Relaxed surfaces of CaIr2O6 (P-31m)

Miller indices refer to the conventional cell with roughly a = 5.3 Å, c = 4.9 Å. A slab's termination, or an adsorbate's site, needn't be the most stable one. Unless it was free, the lattice is the bulk crystal's, which may come from another functional.

A (0001) slab (10 Ca, 20 Ir and 60 O atoms), relaxed in r2SCAN with the first 32 atoms held:
90
Lattice="5.1441 0 0 0 9.1507 0 0 0 39.6182" pbc="T T F"
O 3.278 0 15.949
O 0.973 1.657 15.923
O 3.545 2.918 15.923
O 0.706 4.575 15.949
O 3.545 6.233 15.923
O 0.973 7.493 15.923
Ca 0.034 0 17.349
Ca 2.606 4.575 17.349
O 1.934 0 18.75
O 4.506 4.575 18.75
O 4.238 1.657 18.776
O 1.666 2.918 18.776
O 1.666 6.233 18.776
O 4.238 7.493 18.776
Ir 2.614 1.504 19.809
Ir 0.042 3.071 19.809
Ir 0.042 6.08 19.809
Ir 2.614 7.646 19.809
O 0.99 1.657 20.842
O 3.562 2.918 20.842
O 3.562 6.233 20.842
O 0.99 7.493 20.842
O 3.295 0 20.869
O 0.723 4.575 20.869
Ca 0.051 0 22.269
Ca 2.623 4.575 22.269
O 1.95 0 23.669
O 4.255 1.657 23.695
O 1.683 2.918 23.695
O 4.522 4.575 23.669
O 1.683 6.233 23.695
O 4.255 7.493 23.695
O 2.17 0 8.652
O 4.125 1.914 8.761
O 4.125 7.236 8.762
Ca 5.143 -0.001 8.874
O 1.597 2.923 8.952
O 4.531 4.575 8.984
O 1.597 6.229 8.952
Ir 2.586 1.545 9.857
Ir 2.585 7.605 9.857
Ir 5.133 3.098 9.967
Ir 5.133 6.052 9.968
O 3.482 0 10.753
O 0.878 1.486 10.827
O 0.878 7.664 10.828
O 3.491 2.885 11.018
O 3.491 6.266 11.018
O 0.699 4.575 11.099
Ca 2.616 4.575 12.399
Ca 5.129 0 12.469
O 1.931 0 13.81
O 4.489 4.575 13.84
O 4.221 1.661 13.858
O 1.648 2.914 13.852
O 1.648 6.236 13.852
O 4.221 7.49 13.858
Ir 2.597 1.506 14.89
Ir 0.027 3.072 14.89
Ir 0.027 6.078 14.89
Ir 2.597 7.645 14.89
Ir 2.632 1.506 24.729
Ir 0.057 3.072 24.729
Ir 0.057 6.078 24.729
Ir 2.632 7.645 24.729
O 3.297 0 25.809
O 1.007 1.661 25.76
O 3.581 2.914 25.767
O 0.74 4.575 25.779
O 3.581 6.236 25.767
O 1.007 7.49 25.76
Ca 0.099 0 27.149
Ca 2.613 4.575 27.219
O 4.53 4.575 28.519
O 1.738 2.885 28.6
O 1.737 6.266 28.6
O 4.351 1.486 28.791
O 4.351 7.664 28.791
O 1.746 0 28.866
Ir 0.096 3.098 29.651
Ir 0.096 6.052 29.65
Ir 2.643 1.545 29.762
Ir 2.643 7.605 29.761
O 0.697 4.575 30.634
Ca 0.086 -0.001 30.744
O 3.631 2.923 30.666
O 3.631 6.229 30.667
O 1.103 1.914 30.857
O 1.104 7.236 30.856
O 3.058 0 30.967
